Relaxed structures from a DFT study of Ru(OH) adsorbed on Ru/Si-terminated CsCl-type RuSi(110)

They can include metastable forms and reference structures, such as a clean host or a free molecule. Learned potentials proposed many of the starting structures, and made any amorphous part.

A slab (HORu33Si32), relaxed in rev-vdW-DF2 with the first 32 atoms held:
67
Lattice="10.1525 0 0 -3.3842 9.5719 0 0 0 22.5" pbc="T T F"
Ru 0.846 1.196 6
Si 3.384 1.196 6
Ru 5.922 1.196 6
Si 8.46 1.196 6
Si 0 3.59 6
Ru 2.538 3.59 6
Si 5.076 3.59 6
Ru 7.614 3.59 6
Ru -0.846 5.982 6
Si 1.692 5.982 6
Ru 4.23 5.982 6
Si 6.768 5.982 6
Si -1.692 8.375 6
Ru 0.846 8.375 6
Si 3.384 8.375 6
Ru 5.922 8.375 6
Si 0 0 8.072
Ru 2.538 0 8.072
Si 5.076 0 8.072
Ru 7.614 0 8.072
Ru -0.846 2.393 8.072
Si 1.692 2.393 8.072
Ru 4.23 2.393 8.072
Si 6.768 2.393 8.072
Si -1.692 4.786 8.072
Ru 0.846 4.786 8.072
Si 3.384 4.786 8.072
Ru 5.922 4.786 8.072
Ru -2.538 7.179 8.072
Si 0 7.179 8.072
Ru 2.538 7.179 8.072
Si 5.076 7.179 8.072
Ru 0.844 1.196 10.077
Ru 5.921 1.194 10.078
Ru 2.544 3.585 10.079
Ru 7.614 3.589 10.093
Ru -0.848 5.979 10.123
Ru 4.231 5.981 10.077
Ru 0.844 8.373 10.094
Ru 5.916 8.379 10.079
Si 3.387 1.202 10.168
Si 8.457 1.194 10.168
Si 0.012 3.59 10.208
Si 5.075 3.585 10.168
Si 1.694 5.971 10.21
Si 6.765 5.994 10.208
Si -1.704 8.373 10.21
Si 3.388 8.38 10.169
Ru 7.605 0.011 12.118
Ru 2.543 0.064 12.117
Ru 9.3 2.337 12.118
Ru 4.244 2.387 12.117
Ru 5.871 4.761 12.118
Ru 2.596 7.205 12.117
Ru 0.883 4.757 12.166
Si 3.338 4.776 12.248
Ru 7.576 7.204 12.166
Si 6.774 9.525 12.248
Si 5.108 0.045 12.309
Si 1.689 2.444 12.259
Si 6.743 2.357 12.314
Si 8.297 4.557 12.281
Si 5.125 7.193 12.259
Si 0.174 7.427 12.286
Ru -0.832 6 13.723
O -0.872 5.941 15.602
H -0.369 6.653 16.042

A slab (HORu33Si32), relaxed in rev-vdW-DF2 with the first 32 atoms held:
67
Lattice="10.1525 0 0 -3.3842 9.5719 0 0 0 22.5" pbc="T T F"
Ru 0.846 1.196 6
Si 3.384 1.196 6
Ru 5.922 1.196 6
Si 8.46 1.196 6
Si 0 3.59 6
Ru 2.538 3.59 6
Si 5.076 3.59 6
Ru 7.614 3.59 6
Ru -0.846 5.982 6
Si 1.692 5.982 6
Ru 4.23 5.982 6
Si 6.768 5.982 6
Si -1.692 8.375 6
Ru 0.846 8.375 6
Si 3.384 8.375 6
Ru 5.922 8.375 6
Si 0 0 8.072
Ru 2.538 0 8.072
Si 5.076 0 8.072
Ru 7.614 0 8.072
Ru -0.846 2.393 8.072
Si 1.692 2.393 8.072
Ru 4.23 2.393 8.072
Si 6.768 2.393 8.072
Si -1.692 4.786 8.072
Ru 0.846 4.786 8.072
Si 3.384 4.786 8.072
Ru 5.922 4.786 8.072
Ru -2.538 7.179 8.072
Si 0 7.179 8.072
Ru 2.538 7.179 8.072
Si 5.076 7.179 8.072
Ru 0.839 1.182 10.088
Ru 5.942 1.178 10.104
Ru 2.535 3.578 10.069
Ru 7.605 3.585 10.072
Ru -0.836 5.985 10.079
Ru 4.231 5.979 10.09
Ru 0.845 8.375 10.084
Ru 5.886 8.38 10.133
Si 3.383 1.192 10.17
Si 8.454 1.204 10.218
Si 0.008 3.601 10.162
Si 5.066 3.582 10.167
Si 1.693 5.973 10.159
Si 6.763 5.972 10.163
Si -1.698 8.349 10.242
Si 3.374 8.379 10.225
Ru 2.584 0.011 12.137
Ru 4.211 2.393 12.108
Ru -0.845 2.489 12.113
Ru 0.872 4.785 12.112
Ru 5.923 4.752 12.107
Ru 2.496 7.135 12.118
Si 5.069 0.002 12.236
Ru 7.518 0.038 12.248
Si 6.766 2.387 12.225
Ru 7.595 7.065 12.189
Si 0.188 0.331 12.253
Si -1.648 4.831 12.298
Si 3.391 4.768 12.315
Si 4.954 7.011 12.285
Si -0.063 7.157 12.263
Si 1.731 2.456 12.361
Ru 6.114 8.463 13.708
O 4.319 9.165 14.367
H 3.642 8.489 14.57
